Relaxed point defects in Bi3O2Se3 (I4/mmm)

Each is one defect in a periodic cell, named by the atoms that it adds and removes. Nearby atoms may have rearranged, and its site needn't be the most stable one. Unless it was free, the lattice is the bulk crystal's, which may come from another functional.

One interstitial H atom (Bi48HO32Se48, charge +1), loosely relaxed in r2SCAN+rVV10:
129
Lattice="8.0349 -8.0349 0 8.0349 8.0349 0 6.0262 2.0087 22.3652" pbc="T T T"
Se 10.038 -6.022 1.2
Se 6.013 -2.03 1.154
Se 10.06 -2.031 1.153
Se 14.108 -1.952 1.18
Se 6.039 1.999 1.163
Se 10.031 2.002 1.164
Se 14.07 2.015 1.201
Se 9.993 6.083 1.18
Bi 8.038 -3.974 2.501
Bi 12.048 -4.019 2.591
Bi 16.068 -0.108 2.564
Bi 4.042 -0.023 2.571
Bi 8.036 -0.014 2.562
Bi 12.029 -0.022 2.572
Bi 8.035 3.993 2.566
Bi 12.063 4.015 2.593
O 5.97 -4.014 3.817
O 10.108 -4.009 3.816
O 4.001 -2.009 3.807
O 8.038 -2.048 3.798
O 12.071 -2.006 3.806
O 2.04 0.013 3.843
O 6.044 -0.018 3.818
O 10.027 -0.016 3.819
O 14.029 0.013 3.845
O 4.073 1.992 3.814
O 8.035 1.993 3.797
O 11.995 1.993 3.819
O 6.047 4.009 3.836
O 10.021 4.01 3.836
O 8.034 6.029 3.799
O 8.052 -5.828 3.959
H 8.024 -5.259 4.769
Bi 6.037 -2.064 5.032
Bi 10.034 -2.062 5.031
Bi 10.309 -6.113 5.14
Bi 14.053 -2.026 5.056
Bi 6.091 1.989 5.065
Bi 9.971 1.992 5.066
Bi 10.051 6.012 5.054
Bi 13.779 1.913 5.153
Se 8.036 -3.964 6.536
Se 12.083 -4.016 6.532
Se 4.039 -0.017 6.543
Se 8.034 0.004 6.515
Se 12.033 -0.014 6.549
Se 16.07 0.029 6.496
Se 8.036 4.021 6.522
Se 12.024 4.015 6.533
Bi 16.074 -0.003 9.135
Bi 8.039 -4.009 9.186
Bi 12.055 -4.019 9.203
Bi 4.012 0.012 9.23
Bi 8.036 0.009 9.169
Bi 12.061 0.012 9.24
Bi 8.036 4.011 9.18
Bi 12.052 4.015 9.207
Se 10.04 -6.033 9.713
Se 6.026 -2.007 9.716
Se 10.046 -2.007 9.715
Se 14.069 -2.009 9.72
Se 6.027 2.006 9.733
Se 10.044 2.006 9.732
Se 14.072 2.003 9.709
Se 10.041 6.025 9.719
Se 12.053 -4.011 12.611
Se 8.036 0.004 12.615
Se 12.055 0.003 12.609
Se 16.07 0 12.613
Se 8.037 4.025 12.615
Se 12.052 4.023 12.609
Se 16.07 4.023 12.599
Se 12.051 8.037 12.607
Bi 10.045 -2.008 13.194
Bi 14.057 -2.005 13.196
Bi 6.022 2.01 13.194
Bi 10.049 2.01 13.195
Bi 14.059 2.013 13.194
Bi 18.08 2.012 13.193
Bi 10.049 6.029 13.195
Bi 14.059 6.027 13.195
Se 10.041 -2.007 15.834
Se 14.062 -2.007 15.834
Se 6.027 2.01 15.834
Se 10.042 2.008 15.836
Se 14.061 2.007 15.836
Se 18.076 2.007 15.834
Se 10.042 6.028 15.833
Se 14.06 6.029 15.835
Bi 12.052 -4.017 17.295
Bi 8.033 0.002 17.303
Bi 12.05 0.004 17.301
Bi 16.069 0.004 17.301
Bi 8.033 4.018 17.296
Bi 12.051 4.021 17.296
Bi 16.068 4.021 17.297
Bi 12.05 8.037 17.303
O 14.06 -4.013 18.539
O 12.048 -2.009 18.529
O 16.072 -2.009 18.53
O 10.04 0.003 18.547
O 14.059 0.001 18.539
O 18.081 0.003 18.546
O 8.033 2.014 18.53
O 12.048 2.012 18.526
O 16.072 2.012 18.527
O 20.086 2.014 18.528
O 10.041 4.023 18.542
O 14.06 4.022 18.537
O 18.079 4.023 18.542
O 12.052 6.03 18.53
O 16.068 6.03 18.531
O 14.059 8.041 18.544
Bi 10.048 -2.014 19.764
Bi 14.059 -2.011 19.761
Bi 6.024 2.016 19.766
Bi 10.039 2.016 19.765
Bi 14.059 2.017 19.763
Bi 18.08 2.015 19.765
Bi 10.035 6.021 19.764
Bi 14.059 6.026 19.766
Se 12.053 -4.002 21.218
Se 8.02 0.02 21.204
Se 12.052 0.004 21.18
Se 16.067 0.007 21.178
Se 8.035 4.032 21.217
Se 12.057 4.018 21.186
Se 16.063 4.017 21.187
Se 12.061 8.053 21.205

One interstitial H atom (Bi48HO32Se48, charge -1), loosely relaxed in r2SCAN+rVV10:
129
Lattice="8.0349 -8.0349 0 8.0349 8.0349 0 6.0262 2.0087 22.3652" pbc="T T T"
Se 10.043 -6.023 1.185
Se 6.024 -2.006 1.186
Se 10.052 -2.005 1.179
Se 6.021 2.029 1.18
Se 10.043 2.011 1.184
Se 14.056 1.998 1.181
Se 10.029 6.032 1.179
Se 14.053 -2.006 1.322
Bi 8.03 -4.016 2.603
Bi 12.041 -4.018 2.634
Bi 4.009 0.003 2.603
Bi 8.029 0.005 2.603
Bi 12.038 0.009 2.634
Bi 16.068 0.01 2.632
Bi 8.03 4.016 2.632
Bi 12.043 4.019 2.603
H 14.052 -2.004 2.841
O 6.021 -4.017 3.844
O 4.012 -2.006 3.83
O 8.03 -2.006 3.829
O 6.021 0.003 3.844
O 8.038 -6.014 3.851
O 10.027 -4.023 3.865
O 11.979 -2.005 3.887
O 2.014 0.009 3.862
O 10.027 0.01 3.864
O 14.057 0.067 3.901
O 4.002 2.002 3.852
O 8.039 2.002 3.85
O 12.039 2.021 3.852
O 6.023 3.952 3.895
O 10.05 4.012 3.864
O 8.095 6.029 3.885
Bi 10.04 -6.023 5.081
Bi 6.022 -2.006 5.066
Bi 10.029 -2.005 5.094
Bi 14.06 -2 5.093
Bi 6.021 2.002 5.095
Bi 10.037 2.013 5.082
Bi 14.056 2.024 5.095
Bi 10.048 6.029 5.091
Se 12.055 -4.008 6.545
Se 4.016 -0.007 6.55
Se 12.058 -0.011 6.544
Se 16.055 -0.011 6.547
Se 8.021 4.029 6.549
Se 8.023 -4.011 6.552
Se 8.023 0.001 6.552
Se 12.05 4.026 6.551
Bi 8.03 -4.018 9.187
Bi 12.049 -4.022 9.186
Bi 4.015 -0.005 9.188
Bi 8.029 -0.004 9.186
Bi 12.049 -0.005 9.189
Bi 16.066 -0.006 9.191
Bi 8.031 4.015 9.189
Bi 12.05 4.018 9.188
Se 10.04 -6.031 9.722
Se 6.024 -2.013 9.74
Se 10.043 -2.013 9.725
Se 14.058 -2.013 9.732
Se 6.023 2.006 9.732
Se 10.043 2.005 9.718
Se 14.059 2.003 9.727
Se 10.039 6.022 9.732
Se 12.052 -4.017 12.618
Se 8.034 0.003 12.625
Se 12.054 0.002 12.604
Se 16.07 0.002 12.621
Se 8.035 4.02 12.622
Se 12.052 4.022 12.621
Se 16.07 4.021 12.627
Se 12.052 8.037 12.622
Bi 10.047 -2.007 13.184
Bi 14.06 -2.008 13.185
Bi 6.028 2.009 13.194
Bi 10.047 2.007 13.183
Bi 14.06 2.008 13.184
Bi 18.079 2.009 13.191
Bi 10.044 6.025 13.192
Bi 14.063 6.026 13.194
Se 10.056 -2.012 15.813
Se 14.061 -2.011 15.814
Se 6.027 2.001 15.827
Se 10.056 1.998 15.812
Se 14.062 1.998 15.813
Se 18.087 1.999 15.823
Se 10.052 6.023 15.825
Se 14.06 6.024 15.828
Bi 12.057 -4.003 17.284
Bi 8.059 -0.007 17.285
Bi 12.057 -0.006 17.315
Bi 16.054 -0.006 17.285
Bi 8.039 4.011 17.324
Bi 12.057 3.99 17.284
Bi 16.074 4.012 17.325
Bi 12.056 8.029 17.313
O 14.061 -4.007 18.53
O 12.056 -2.008 18.532
O 16.054 -2.009 18.515
O 10.055 -0.005 18.544
O 14.058 -0.005 18.544
O 18.025 -0.005 18.471
O 8.059 1.998 18.515
O 12.056 1.999 18.531
O 16.054 1.999 18.515
O 20.09 2.059 18.46
O 10.05 3.996 18.529
O 14.061 3.996 18.529
O 18.086 4.028 18.53
O 12.055 5.966 18.459
O 16.095 6.027 18.515
O 14.121 8.029 18.469
Bi 10.035 -2.026 19.762
Bi 14.078 -2.026 19.762
Bi 5.979 1.952 19.766
Bi 10.035 2.014 19.761
Bi 14.078 2.016 19.761
Bi 18.133 1.954 19.767
Bi 10.098 6.068 19.766
Bi 14.013 6.072 19.767
Se 12.054 8.028 20.87
Se 12.056 -4.055 21.199
Se 8.011 -0.005 21.198
Se 12.056 -0.004 21.208
Se 16.103 -0.006 21.198
Se 8.038 4.013 21.205
Se 12.056 4.047 21.198
Se 16.075 4.011 21.203

One interstitial H atom (Bi48HO32Se48, atomic moments summing to 0.6 μB), loosely relaxed in r2SCAN+rVV10:
129
Lattice="8.0349 -8.0349 0 8.0349 8.0349 0 6.0262 2.0087 22.3652" pbc="T T T"
H 8.036 8.035 0.011
Se 10.057 -6.022 1.164
Se 6.05 -2.002 1.162
Se 10.021 -2 1.162
Se 14.047 -2.003 1.165
Se 6.05 2.014 1.161
Se 10.021 2.015 1.162
Se 14.048 2.014 1.163
Se 10.06 6.031 1.166
Bi 16.07 0.006 2.029
Bi 8.033 -4.004 2.646
Bi 4.041 0.008 2.647
Bi 12.028 0.009 2.647
Bi 8.034 4.019 2.647
Bi 12.051 -4.008 2.657
Bi 8.034 0.008 2.667
Bi 12.052 4.024 2.657
O 8.035 -5.953 3.816
O 6.012 -4.008 3.842
O 10.056 -4.006 3.841
O 4.033 -2.016 3.829
O 12.035 -2.015 3.83
O 2.097 0.006 3.823
O 13.973 0.006 3.822
O 4.033 2.03 3.829
O 12.035 2.028 3.831
O 6.012 4.02 3.841
O 10.056 4.018 3.841
O 8.035 5.966 3.817
O 8.034 -2.012 3.861
O 6.025 0.006 3.881
O 10.043 0.006 3.882
O 8.034 2.025 3.861
Bi 9.989 -6.077 5.019
Bi 14.115 -1.943 5.02
Bi 14.117 1.957 5.019
Bi 9.989 6.091 5.019
Bi 6.013 -2.019 5.114
Bi 10.055 -2.019 5.113
Bi 6.013 2.034 5.113
Bi 10.055 2.033 5.114
Se 12.05 -4.011 6.534
Se 4.031 0.007 6.55
Se 16.07 0.005 6.511
Se 12.049 4.025 6.533
Se 8.03 -4.004 6.552
Se 8.03 0.008 6.551
Se 12.037 0.007 6.551
Se 8.033 4.015 6.553
Bi 8.031 -4.015 9.189
Bi 12.052 -4.018 9.164
Bi 4.023 0.003 9.186
Bi 8.031 0.002 9.191
Bi 12.048 0.002 9.187
Bi 16.067 0.001 9.18
Bi 8.031 4.013 9.191
Bi 12.052 4.018 9.162
Se 10.038 -6.033 9.746
Se 10.044 -2.012 9.749
Se 14.062 -2.007 9.746
Se 10.044 2.006 9.748
Se 14.061 2.003 9.746
Se 10.041 6.028 9.748
Se 6.022 -2.012 9.752
Se 6.022 2.006 9.762
Se 12.053 -4.015 12.646
Se 8.031 0.005 12.649
Se 16.07 0.002 12.637
Se 8.032 4.017 12.646
Se 12.048 4.022 12.649
Se 12.048 0.001 12.655
Se 16.068 4.022 12.65
Se 12.054 8.04 12.652
Bi 10.041 -2.013 13.208
Bi 14.062 -2.013 13.191
Bi 6.027 2.012 13.197
Bi 10.042 2.01 13.195
Bi 14.061 2.011 13.185
Bi 18.076 2.012 13.191
Bi 10.042 6.022 13.205
Bi 14.062 6.023 13.195
Se 14.065 -2.021 15.841
Se 10.049 1.999 15.842
Se 14.065 1.999 15.835
Se 18.079 1.999 15.841
Se 10.045 6.02 15.848
Se 14.063 6.025 15.844
Se 10.046 -2.017 15.85
Se 6.028 2.002 15.865
Bi 12.088 -4.064 17.337
Bi 8.004 0.03 17.337
Bi 12.049 -0.02 17.275
Bi 16.08 -0.021 17.275
Bi 8.004 3.971 17.337
Bi 12.049 4.021 17.275
Bi 16.079 4.021 17.275
Bi 12.088 8.065 17.339
O 12.05 -2.015 18.534
O 16.078 -2.016 18.534
O 10.057 -0.013 18.546
O 14.064 -0.016 18.527
O 18.07 -0.012 18.547
O 12.057 2.002 18.506
O 16.071 2.002 18.506
O 10.057 4.015 18.545
O 14.063 4.019 18.527
O 18.069 4.016 18.546
O 12.05 6.019 18.534
O 16.077 6.02 18.534
O 14.063 -4.004 18.576
O 8.077 2.002 18.57
O 20.049 2.003 18.57
O 14.063 8.008 18.578
Bi 10.046 -2.017 19.736
Bi 14.064 -2.014 19.748
Bi 10.067 2 19.747
Bi 14.064 1.999 19.725
Bi 18.06 2.001 19.749
Bi 10.047 6.017 19.736
Bi 14.064 6.014 19.748
Bi 6.029 2.001 20.053
Se 12.033 -4.018 21.196
Se 8.055 -0.009 21.199
Se 12.076 -0.007 21.208
Se 16.053 -0.005 21.208
Se 8.057 4.015 21.197
Se 12.076 4.007 21.207
Se 16.051 4.01 21.207
Se 12.037 8.025 21.197

One interstitial Co atom (Bi48CoO32Se48, charge +3, atomic moments summing to 3.3 μB), loosely relaxed in r2SCAN+rVV10:
129
Lattice="8.0349 -8.0349 0 8.0349 8.0349 0 6.0262 2.0087 22.3652" pbc="T T T"
Co 6.019 4.02 -0.002
Se 10.016 -6.017 1.166
Se 6.021 -1.976 1.161
Se 10.016 -2.01 1.166
Se 14.055 -1.969 1.185
Se 6.019 1.975 1.185
Se 10.059 2.016 1.166
Se 14.057 1.985 1.163
Se 10.058 6.025 1.166
Bi 8.012 -4.014 2.66
Bi 11.946 -4.015 2.743
Bi 3.969 -0.027 2.698
Bi 8.073 -0.027 2.697
Bi 12.005 0.033 2.697
Bi 16.108 0.033 2.697
Bi 8.131 4.019 2.741
Bi 12.066 4.02 2.66
O 6.02 4.019 3.837
O 8.032 -6.036 3.866
O 6.021 -4.015 3.883
O 10.002 -4.016 3.912
O 4.009 -1.993 3.865
O 8.032 -1.993 3.866
O 12.015 -2.011 3.883
O 2.003 0.002 3.901
O 6.02 0.022 3.861
O 10.038 0.002 3.9
O 14.055 -0.017 3.861
O 3.98 2.017 3.883
O 8.06 2.016 3.883
O 12.044 1.998 3.865
O 10.073 4.019 3.91
O 8.06 6.023 3.881
Bi 6.019 -1.993 5.13
Bi 14.055 -2.014 5.108
Bi 6.019 2.02 5.108
Bi 14.055 2 5.13
Bi 10.031 -6.025 5.187
Bi 10.031 -2.005 5.187
Bi 10.043 2.01 5.186
Bi 10.042 6.029 5.186
Se 12.061 4.019 6.549
Se 8.016 -4.015 6.55
Se 12.039 -4.013 6.555
Se 4.013 0.012 6.554
Se 8.023 0.012 6.552
Se 12.052 -0.011 6.553
Se 16.059 -0.009 6.551
Se 8.034 4.02 6.552
Bi 8.032 -4.016 9.206
Bi 12.037 -4.017 9.213
Bi 4.006 0.001 9.211
Bi 8.036 0.001 9.208
Bi 12.04 -0.005 9.211
Bi 16.069 -0.005 9.206
Bi 8.038 4.016 9.208
Bi 12.043 4.017 9.208
Se 10.035 -6.031 9.747
Se 10.036 -2.013 9.749
Se 10.04 2.006 9.746
Se 14.056 2.005 9.747
Se 10.039 6.023 9.747
Se 6.019 -2.011 9.75
Se 14.055 -2.014 9.753
Se 6.019 2.006 9.751
Se 12.042 -4.015 12.609
Se 8.028 0.005 12.622
Se 12.044 0.003 12.612
Se 16.058 0.004 12.622
Se 8.024 4.022 12.62
Se 12.043 4.025 12.605
Se 16.061 4.022 12.619
Se 12.042 8.037 12.608
Bi 10.043 -2.011 13.158
Bi 14.04 -2.012 13.161
Bi 6.009 2.008 13.158
Bi 10.041 2.013 13.154
Bi 14.042 2.013 13.157
Bi 18.074 2.009 13.155
Bi 10.036 6.024 13.154
Bi 14.048 6.024 13.159
Se 10.041 -2.013 15.815
Se 14.035 -2.011 15.816
Se 6.009 1.997 15.813
Se 10.032 2.017 15.811
Se 14.042 2.018 15.811
Se 18.065 1.998 15.811
Se 10.021 6.025 15.81
Se 14.055 6.025 15.813
Bi 12.036 -4.034 17.233
Bi 8.025 -0.002 17.177
Bi 12.036 0.008 17.233
Bi 16.047 -0.002 17.177
Bi 8.013 4.015 17.177
Bi 16.059 4.014 17.177
Bi 12.036 4.022 17.254
Bi 12.036 8.024 17.254
O 14.049 -4.034 18.499
O 12.036 -2.013 18.482
O 16.02 -2.011 18.454
O 10.025 0.009 18.499
O 14.048 0.009 18.498
O 18.032 -0.007 18.482
O 8.02 2.006 18.464
O 12.036 2.024 18.503
O 16.053 2.006 18.464
O 20.072 1.986 18.503
O 9.998 4.02 18.482
O 14.075 4.019 18.481
O 18.06 4.001 18.498
O 12.036 6.024 18.525
O 16.089 6.024 18.454
O 14.076 8.027 18.481
Bi 9.927 6.024 19.622
Bi 14.144 6.024 19.62
Bi 10.045 -2.013 19.704
Bi 14.026 -2.012 19.704
Bi 6.053 2.036 19.667
Bi 9.983 1.975 19.667
Bi 14.086 1.975 19.667
Bi 18.018 2.036 19.667
Se 12.044 -4.049 21.204
Se 8.042 -0.009 21.2
Se 12.037 0.025 21.203
Se 16.031 -0.007 21.2
Se 7.997 4.023 21.201
Se 12.037 3.98 21.181
Se 16.076 4.018 21.2
Se 12.036 8.074 21.182

One interstitial Co atom (Bi48CoO32Se48, charge +1), loosely relaxed in r2SCAN+rVV10:
129
Lattice="8.0349 -8.0349 0 8.0349 8.0349 0 6.0262 2.0087 22.3652" pbc="T T T"
Se 10 -6.065 1.145
Se 9.998 -1.974 1.148
Se 14.102 -1.981 1.147
Se 6.065 1.975 1.148
Bi 12.047 -4.02 1.196
Se 6.023 -2.011 1.205
Se 10.047 2.007 1.206
Se 14.059 2.005 1.207
Se 10.045 6.025 1.207
Bi 8.062 4.016 2.644
Bi 12.06 4.02 2.605
Bi 8.027 -4.018 2.653
Bi 4.018 -0.006 2.655
Bi 8.033 -0.002 2.687
Bi 12.053 0.013 2.651
Bi 16.07 -0.002 2.686
Co 12.053 -4.019 3.69
O 4.019 -2 3.846
O 12.054 2.001 3.844
O 8.047 -6.02 3.862
O 6.034 -4.018 3.862
O 10.143 -4.021 3.902
O 12.047 -2.114 3.89
O 8.047 -2.018 3.861
O 2.016 0.013 3.875
O 6.016 0.015 3.873
O 10.053 -0.012 3.872
O 14.05 -0.017 3.872
O 8.028 2.019 3.859
O 4.013 2.11 3.894
O 5.924 4.014 3.897
O 10.039 4.018 3.859
O 8.023 6.014 3.86
Bi 10.046 -6.023 5.128
Bi 6.014 -2.02 5.118
Bi 10.047 -2.013 5.122
Bi 14.05 -2.021 5.115
Bi 6.022 2.019 5.118
Bi 10.049 2.015 5.117
Bi 14.05 2.014 5.116
Bi 10.048 6.017 5.117
Se 8.009 -4.019 6.55
Se 4.02 -0.025 6.548
Se 8.034 -0.001 6.542
Se 12.051 0.018 6.547
Se 16.066 -0.005 6.544
Se 8.055 4.016 6.546
Se 12.054 4.017 6.533
Se 12.054 -4.018 6.619
Bi 8.038 -4.013 9.2
Bi 4.016 -0.008 9.199
Bi 8.04 -0.007 9.19
Bi 12.05 -0.009 9.199
Bi 16.073 -0.009 9.189
Bi 8.039 4.023 9.2
Bi 12.052 4.022 9.203
Bi 12.048 -4.013 9.289
Se 10.041 -6.035 9.761
Se 6.029 -2.01 9.755
Se 10.042 -2.007 9.76
Se 14.065 -2.007 9.756
Se 6.033 2.001 9.76
Se 10.045 2.007 9.753
Se 14.061 2.004 9.756
Se 10.045 6.024 9.757
Se 12.052 -4.011 12.629
Se 8.034 0.008 12.617
Se 12.053 0.009 12.617
Se 16.069 0.007 12.616
Se 8.034 4.024 12.614
Se 12.054 4.024 12.607
Se 16.068 4.023 12.612
Se 12.053 8.044 12.615
Bi 10.04 -2.008 13.196
Bi 14.065 -2.007 13.196
Bi 6.03 2.013 13.198
Bi 10.044 2.017 13.196
Bi 14.062 2.017 13.198
Bi 18.075 2.013 13.197
Bi 10.045 6.024 13.195
Bi 14.062 6.024 13.196
Se 10.043 -2.012 15.843
Se 14.06 -2.013 15.844
Se 6.026 2 15.844
Se 10.043 2.005 15.841
Se 14.061 2.005 15.844
Se 18.077 2.002 15.844
Se 10.044 6.022 15.843
Se 14.059 6.021 15.842
Bi 12.049 -4.019 17.299
Bi 8.034 -0.008 17.299
Bi 12.049 -0.007 17.3
Bi 16.062 0.003 17.289
Bi 8.027 4.005 17.288
Bi 12.057 4.005 17.288
Bi 16.07 4.016 17.299
Bi 12.056 8.037 17.288
O 14.057 -4.019 18.539
O 12.046 -2.012 18.538
O 16.064 -2.012 18.523
O 10.042 -0.008 18.549
O 14.057 -0.005 18.539
O 18.078 0.004 18.537
O 8.035 2.001 18.526
O 12.048 2.001 18.526
O 16.07 2.01 18.526
O 20.083 2.01 18.527
O 10.042 4.006 18.536
O 14.063 4.015 18.539
O 12.056 6.022 18.521
O 16.071 6.023 18.538
O 14.062 8.029 18.54
O 18.077 4.019 18.55
Bi 10.042 6.021 19.704
Bi 10.04 -2.012 19.782
Bi 14.049 -2.012 19.76
Bi 6.024 2.005 19.76
Bi 10.041 1.991 19.76
Bi 14.059 2.004 19.76
Bi 18.077 2.018 19.761
Bi 14.067 6.022 19.759
Se 12.053 -4.02 21.226
Se 8.027 -0.003 21.226
Se 12.054 -0.003 21.224
Se 16.042 0.029 21.167
Se 8.009 3.983 21.164
Se 12.077 3.979 21.166
Se 16.063 4.015 21.226
Se 12.079 8.061 21.166

One interstitial Co atom (Bi48CoO32Se48, charge +2, atomic moments summing to 1 μB), loosely relaxed in r2SCAN+rVV10:
129
Lattice="8.0349 -8.0349 0 8.0349 8.0349 0 6.0262 2.0087 22.3652" pbc="T T T"
Co 6.016 4.019 -0.002
Se 6.019 2.019 1.148
Se 10.016 -6.023 1.17
Se 6.019 -1.965 1.168
Se 10.013 -2.006 1.17
Se 14.055 -1.988 1.177
Se 10.055 2.012 1.17
Se 14.054 1.978 1.172
Se 10.058 6.03 1.17
Bi 8.006 -4.014 2.609
Bi 11.999 0.032 2.649
Bi 16.11 0.032 2.648
Bi 12.068 4.021 2.608
Bi 11.929 -4.007 2.688
Bi 3.96 -0.03 2.652
Bi 8.077 -0.029 2.651
Bi 8.144 4.028 2.687
O 8.03 -6.037 3.844
O 4.009 -1.991 3.843
O 8.029 -1.99 3.844
O 6.018 0.031 3.834
O 14.053 -0.024 3.837
O 12.044 1.998 3.843
O 6.018 4.022 3.794
O 6.018 -4.014 3.858
O 9.996 -4.012 3.885
O 12.008 -2.013 3.864
O 2.003 0.002 3.881
O 10.035 0.003 3.88
O 3.975 2.026 3.854
O 8.061 2.025 3.854
O 10.076 4.022 3.884
O 8.064 6.021 3.864
Bi 10.027 -6.022 5.15
Bi 6.017 -1.989 5.09
Bi 14.053 -2.015 5.063
Bi 6.017 2.026 5.058
Bi 10.043 2.012 5.149
Bi 14.053 1.998 5.089
Bi 10.026 -2.002 5.155
Bi 10.045 6.031 5.154
Se 8.014 -4.011 6.539
Se 12.036 -4.014 6.544
Se 4.015 0.017 6.542
Se 8.019 0.018 6.543
Se 12.05 -0.007 6.545
Se 16.058 -0.011 6.544
Se 8.041 4.021 6.544
Se 12.059 4.02 6.539
Bi 8.025 -4.019 9.201
Bi 12.045 -4.02 9.199
Bi 4.012 0.001 9.201
Bi 8.028 0.003 9.202
Bi 12.046 -0.004 9.203
Bi 16.064 -0.006 9.204
Bi 8.03 4.016 9.2
Bi 12.051 4.017 9.2
Se 10.04 -6.03 9.732
Se 6.021 -2.009 9.736
Se 10.038 -2.014 9.732
Se 14.051 -2.016 9.744
Se 6.018 2.006 9.744
Se 10.038 2.005 9.73
Se 14.054 2.004 9.736
Se 10.04 6.02 9.73
Se 12.041 -4.016 12.628
Se 8.03 0.008 12.635
Se 12.041 0.005 12.631
Se 16.061 0.006 12.633
Se 8.025 4.025 12.634
Se 12.043 4.023 12.622
Se 16.065 4.025 12.636
Se 12.044 8.038 12.622
Bi 10.038 -2.008 13.166
Bi 14.047 -2.007 13.167
Bi 6.015 2.007 13.165
Bi 10.035 2.014 13.163
Bi 14.051 2.013 13.163
Bi 18.069 2.006 13.165
Bi 10.031 6.028 13.164
Bi 14.054 6.028 13.165
Se 10.043 -2.014 15.825
Se 14.034 -2.012 15.826
Se 6.006 1.994 15.824
Se 10.035 2.019 15.819
Se 14.041 2.017 15.821
Se 18.071 1.991 15.823
Se 10.019 6.022 15.82
Se 14.058 6.022 15.821
Bi 8.028 -0.004 17.214
Bi 16.046 -0.004 17.215
Bi 8.011 4.012 17.211
Bi 16.063 4.011 17.209
Bi 12.037 -4.037 17.274
Bi 12.037 0.01 17.274
Bi 12.036 4.024 17.303
Bi 12.037 8.018 17.306
O 14.049 -4.036 18.52
O 12.038 -2.013 18.506
O 16.016 -2.014 18.48
O 10.028 0.009 18.52
O 14.049 0.01 18.52
O 18.03 -0.017 18.509
O 8.019 2.005 18.484
O 12.038 2.032 18.526
O 16.056 2.005 18.484
O 20.073 1.978 18.529
O 9.994 4.022 18.501
O 14.083 4.022 18.5
O 18.062 3.998 18.519
O 16.095 6.021 18.479
O 14.082 8.018 18.51
O 12.039 6.022 18.57
Bi 6.06 2.038 19.711
Bi 9.982 1.975 19.715
Bi 14.091 1.976 19.714
Bi 18.014 2.037 19.711
Bi 9.914 6.015 19.677
Bi 14.161 6.015 19.675
Bi 10.05 -2.013 19.754
Bi 14.024 -2.013 19.755
Se 12.04 -4.063 21.195
Se 8.042 -0.004 21.195
Se 12.038 0.03 21.191
Se 16.037 -0.004 21.194
Se 8 4.013 21.194
Se 12.039 3.998 21.187
Se 16.079 4.012 21.194
Se 12.04 8.027 21.217

One interstitial Cl atom (Bi48ClO32Se48, charge -1), relaxed in r2SCAN+rVV10:
129
Lattice="8.0349 -8.0349 0 8.0349 8.0349 0 6.0262 2.0087 22.3652" pbc="T T T"
Se 10.051 -6.021 1.165
Se 6.025 -2 1.164
Se 10.05 -2.006 1.168
Se 14.059 -2.011 1.169
Se 6.026 2.016 1.171
Se 10.037 2.012 1.17
Se 14.059 2.008 1.161
Se 10.038 6.027 1.169
Bi 8.036 -4.014 2.567
Bi 12.053 -4.015 2.576
Bi 4.022 0.005 2.568
Bi 8.03 0.005 2.567
Bi 12.057 -0.002 2.567
Bi 16.064 -0.001 2.568
Bi 8.034 4.02 2.576
Bi 12.05 4.02 2.566
O 8.017 -6.019 3.792
O 6.027 -4.016 3.821
O 10.03 -4.017 3.779
O 4.035 -2.012 3.793
O 8.017 -2.012 3.794
O 12.073 -1.995 3.786
O 2.008 0.002 3.783
O 6.026 -0.011 3.822
O 10.044 0.001 3.784
O 14.062 0.013 3.822
O 4.037 1.998 3.786
O 8.015 1.998 3.785
O 12.071 2.015 3.792
O 6.025 4.019 3.819
O 10.057 4.019 3.778
O 8.014 6.042 3.786
Bi 10.034 -6.03 5.031
Bi 6.025 -2.01 5.035
Bi 10.034 -2.001 5.033
Bi 14.06 -2.004 5.039
Bi 6.025 2.01 5.036
Bi 10.052 2.005 5.031
Bi 14.06 2.015 5.033
Bi 10.052 6.035 5.032
Se 11.94 -4.016 6.385
Se 8.147 4.02 6.373
Se 8.054 -4.015 6.527
Se 3.922 -0.078 6.489
Se 8.131 -0.079 6.488
Se 11.958 0.081 6.486
Se 16.163 0.083 6.486
Se 12.036 4.019 6.524
Se 14.063 -1.951 8.438
Se 6.029 1.953 8.425
Bi 12.108 -4.016 9.014
Bi 7.994 4.02 9.002
Bi 4.018 0.01 9.142
Bi 8.038 0.012 9.143
Bi 12.057 -0.012 9.145
Bi 16.072 -0.012 9.145
Bi 8.059 -4.019 9.172
Bi 12.034 4.019 9.168
Se 6.031 -2.01 9.715
Se 14.063 2.014 9.713
Se 10.088 -5.998 9.78
Se 10.082 -2.035 9.783
Se 10.008 2.037 9.781
Se 10.01 5.999 9.776
Cl 6.047 4.003 11.18
Se 8.006 0.047 12.576
Se 12.075 -0.045 12.578
Se 16.044 -0.046 12.582
Se 12.073 8.08 12.578
Se 12.056 4.019 12.652
Se 16.063 4.021 12.651
Bi 10.041 -2.006 13.214
Bi 10.045 2.002 13.216
Bi 14.064 1.978 13.187
Bi 18.074 2.007 13.215
Bi 10.042 6.032 13.213
Bi 14.061 6.053 13.188
Bi 14.058 -2.072 13.358
Bi 6.021 2.068 13.368
Se 11.992 -4.014 13.924
Se 8.092 4.016 13.935
Se 14.06 1.987 15.836
Se 14.058 6.044 15.833
Se 9.964 -1.916 15.872
Se 10.123 1.916 15.874
Se 18.004 1.914 15.874
Se 10.123 6.115 15.872
Se 14.064 -1.899 15.99
Se 6.027 1.898 15.997
Bi 12.055 -4.02 17.325
Bi 8.042 -0.013 17.334
Bi 12.049 0.007 17.333
Bi 16.077 0.007 17.333
Bi 8.037 4.014 17.327
Bi 12.055 4.014 17.329
Bi 16.07 4.015 17.326
Bi 12.049 8.022 17.334
O 14.062 -4.019 18.558
O 12.04 -2.03 18.566
O 16.086 -2.03 18.566
O 10.044 -0.003 18.59
O 14.063 0.011 18.596
O 18.08 -0.003 18.59
O 8.05 2.026 18.567
O 12.057 2.025 18.558
O 16.066 2.025 18.557
O 20.074 2.027 18.566
O 10.058 4.015 18.556
O 14.063 4.015 18.553
O 18.066 4.015 18.554
O 12.058 6.005 18.558
O 16.065 6.006 18.558
O 14.062 8.017 18.597
Bi 10.049 -2.017 19.796
Bi 14.062 -2.011 19.788
Bi 6.027 2.006 19.789
Bi 10.041 2.011 19.797
Bi 14.062 2.007 19.796
Bi 18.083 2.012 19.795
Bi 10.041 6.017 19.796
Bi 14.063 6.023 19.797
Se 12.059 -4.021 21.19
Se 8.034 0.002 21.197
Se 12.056 -0.011 21.193
Se 16.069 -0.01 21.197
Se 8.031 4.013 21.193
Se 12.048 4.012 21.201
Se 16.076 4.014 21.2
Se 12.056 8.039 21.198
